Relaxed surfaces of BaNaKBi3ReO13 (P-3)

Miller indices refer to the conventional cell with roughly a = 5.6 Å, c = 24.3 Å. A slab's termination, or an adsorbate's site, needn't be the most stable one. Unless it was free, the lattice is the bulk crystal's, which may come from another functional.

A (0001) slab (2 Ba, 6 Bi, 2 K, 2 Na, 26 O and 2 Re atoms), relaxed in r2SCAN+rVV10:
40
Lattice="5.6664 0 0 -2.8332 4.9073 0 0 0 40.184" pbc="T T F"
O 2.833 1.636 8.135
Re 2.833 1.636 9.837
O 1.549 0.634 10.435
O 4.343 1.024 10.435
O 2.608 3.249 10.435
K 0 3.272 11.068
Na 0 0 12.183
O 1.047 1.883 13.268
O -1.726 3.059 13.268
O 0.679 4.873 13.268
Bi 2.833 1.636 14.389
Bi 0 3.272 14.513
O 2.171 0.026 15.626
O 4.558 1.867 15.626
O 1.771 3.014 15.626
Ba 0 0 17.269
O 1.082 1.879 18.916
O -1.747 3.03 18.916
O 0.665 4.905 18.916
Bi 2.833 1.636 20.088
Bi 0 3.272 20.096
O 2.168 0.002 21.268
O 4.58 1.877 21.268
O 1.751 3.028 21.268
Ba 0 0 22.915
O 1.063 1.893 24.558
O -1.725 3.04 24.558
O 0.662 4.881 24.558
Bi 2.833 1.636 25.671
Bi 0 3.272 25.794
O 2.154 0.035 26.916
O 4.559 1.848 26.916
O 1.786 3.024 26.916
Na 0 0 28.001
K 2.833 1.636 29.116
O 0.225 1.658 29.749
O -1.51 3.883 29.749
O 1.285 4.274 29.749
Re 0 3.272 30.347
O 0 3.272 32.049

A (0001) slab (4 Ba, 12 Bi, 4 K, 4 Na, 52 O and 4 Re atoms), relaxed in r2SCAN+rVV10 with the first 42 atoms held:
80
Lattice="5.6664 0 0 -2.8332 4.9073 0 0 0 64.1343" pbc="T T F"
Bi 2.833 1.636 20.089
Bi 0 3.272 20.095
O 2.158 0.002 21.289
O 4.586 1.868 21.289
O 1.756 3.038 21.289
Ba 0 0 22.932
O 1.056 1.881 24.574
O -1.732 3.052 24.574
O 0.676 4.882 24.574
Bi 2.833 1.636 25.712
Bi 0 3.272 25.828
O 2.155 0.033 26.975
O 4.56 1.85 26.975
O 1.785 3.024 26.975
Na 0 0 28.061
K 2.833 1.636 29.219
O 0.122 1.656 29.915
O -1.46 3.973 29.915
O 1.338 4.185 29.915
Re 0 3.272 30.545
O 2.833 1.636 31.85
O 0 3.272 32.284
Re 2.833 1.636 33.589
O 1.495 0.722 34.219
O 4.293 0.934 34.219
O 2.711 3.251 34.219
K 0 3.272 34.916
Na 0 0 36.074
O 1.049 1.883 37.159
O -1.727 3.058 37.159
O 0.678 4.874 37.159
Bi 2.833 1.636 38.306
Bi 0 3.272 38.422
O 2.157 0.026 39.561
O 4.565 1.855 39.561
O 1.777 3.026 39.561
Ba 0 0 41.203
O 1.077 1.87 42.845
O -1.753 3.039 42.845
O 0.675 4.905 42.845
Bi 2.833 1.636 44.039
Bi 0 3.272 44.046
O 2.833 1.636 8.167
Re 2.833 1.636 9.869
O 1.547 0.635 10.466
O 4.343 1.023 10.466
O 2.609 3.25 10.466
K 0 3.272 11.093
Na 0 0 12.216
O 1.046 1.882 13.294
O -1.727 3.06 13.294
O 0.681 4.872 13.294
Bi 2.833 1.636 14.414
Bi 0 3.272 14.538
O 2.172 0.026 15.65
O 4.557 1.868 15.65
O 1.77 3.013 15.65
Ba 0 0 17.285
O 1.087 1.887 18.915
O -1.743 3.022 18.915
O 0.655 4.905 18.915
O 2.178 0.002 45.219
O 4.576 1.885 45.219
O 1.746 3.02 45.219
Ba 0 0 46.849
O 1.063 1.894 48.484
O -1.724 3.039 48.484
O 0.661 4.881 48.484
Bi 2.833 1.636 49.597
Bi 0 3.272 49.72
O 2.153 0.035 50.84
O 4.56 1.847 50.84
O 1.787 3.026 50.84
Na 0 0 51.918
K 2.833 1.636 53.041
O 0.224 1.658 53.668
O -1.51 3.885 53.668
O 1.286 4.272 53.668
Re 0 3.272 54.266
O 0 3.272 55.967
